Relaxed surfaces of ThAl2Ge2 (P-3m1)

Miller indices refer to the conventional cell with roughly a = 4.3 Å, c = 6.5 Å. A slab's termination, or an adsorbate's site, needn't be the most stable one. Unless it was free, the lattice is the bulk crystal's, which may come from another functional.

A (01-11) slab (10 Al, 10 Ge and 5 Th atoms), relaxed in r2SCAN:
25
Lattice="4.2997 0 0 -2.1498 7.753 0 0 0 30.7366" pbc="T T F"
Ge 2.153 1.79 8.714
Ge 0.003 5.301 8.663
Th 2.152 7.502 9.024
Al 0.003 2.842 9.578
Al 2.153 4.44 10.01
Al 0.003 6.175 11.121
Th 2.152 1.779 11.948
Ge 2.152 7.26 12
Ge 0.002 3.935 12.279
Al 2.151 4.999 13.168
Al 0 0.253 14.406
Ge 2.15 1.38 15.08
Th 0 3.577 15.368
Ge 2.15 5.774 15.657
Al 0 6.901 16.33
Al 2.148 2.155 17.569
Ge -0.002 3.219 18.458
Ge -0.002 7.646 18.736
Th 2.147 5.375 18.788
Al -0.003 0.978 19.616
Al 2.147 2.713 20.727
Al -0.003 4.312 21.158
Th -0.002 7.405 21.712
Ge 2.147 5.364 22.022
Ge -0.003 1.852 22.074

A (0001) slab (4 Al, 4 Ge and 2 Th atoms), relaxed in r2SCAN:
10
Lattice="4.2997 0 0 -2.1498 3.7236 0 0 0 27.2141" pbc="T T F"
Al 0 2.482 8.011
Ge 2.15 1.241 8.187
Th 0 0 10.208
Ge 0 2.482 12.059
Al 2.15 1.241 12.608
Al 0 2.482 14.607
Ge 2.15 1.241 15.155
Th 0 0 17.006
Ge 0 2.482 19.027
Al 2.15 1.241 19.203

A (01-12) slab (12 Al, 12 Ge and 6 Th atoms), relaxed in r2SCAN:
30
Lattice="4.2997 0 0 0 10.0849 0 0 0 29.235" pbc="T T F"
Ge 2.15 2.3 7.844
Al 0 3.755 8.124
Al 0 6.466 8.273
Th 0 0.282 8.43
Ge 2.15 7.961 8.513
Ge 0 4.915 10.47
Al 2.15 6.297 10.545
Al 2.15 9.327 10.767
Th 2.15 2.79 10.885
Ge 0 0.55 11.355
Ge 2.15 7.624 12.703
Al 0 8.898 13.212
Al 0 2.051 13.457
Th 0 5.545 13.457
Ge 2.15 3.357 13.952
Ge 0 0.307 15.283
Al 2.15 1.613 15.778
Th 2.15 8.203 15.778
Al 2.15 4.851 16.023
Ge 0 6.124 16.532
Ge 2.15 3.113 17.88
Th 0 0.874 18.35
Al 0 4.422 18.468
Al 0 7.451 18.69
Ge 2.15 8.834 18.765
Ge 0 5.788 20.722
Th 2.15 3.382 20.805
Al 2.15 7.283 20.962
Al 2.15 9.994 21.111
Ge 0 1.363 21.391

A (01-13) slab (12 Al, 12 Ge and 6 Th atoms), relaxed in r2SCAN:
30
Lattice="4.2997 0 0 -2.1498 13.078 0 0 0 27.1734" pbc="T T F"
Ge 2.15 2.001 7.803
Al 0 3.294 8.228
Th 0 0.198 8.877
Al 2.15 9.494 9.38
Ge -0.001 10.979 9.4
Al 2.15 6.826 9.626
Ge 0 5.36 9.675
Th 2.149 3.223 10.722
Al 0 12.807 11.344
Ge -0.001 1.142 11.679
Al 0 9.725 11.669
Ge 2.15 8.328 11.775
Th 0.001 6.336 12.575
Al 0 3.036 13.386
Ge 0 11.484 13.536
Ge 2.15 4.419 13.638
Al 2.15 12.868 13.787
Th 2.149 9.567 14.598
Ge 0 7.575 15.398
Ge 0.001 1.683 15.494
Al 2.15 6.178 15.505
Al 2.15 3.096 15.829
Th 0.001 12.68 16.452
Al 0 9.077 17.548
Ge 2.15 10.543 17.499
Ge 2.15 4.925 17.774
Al 0 6.41 17.793
Th 0 2.627 18.296
Al 2.15 12.609 18.945
Ge 2.15 0.824 19.371
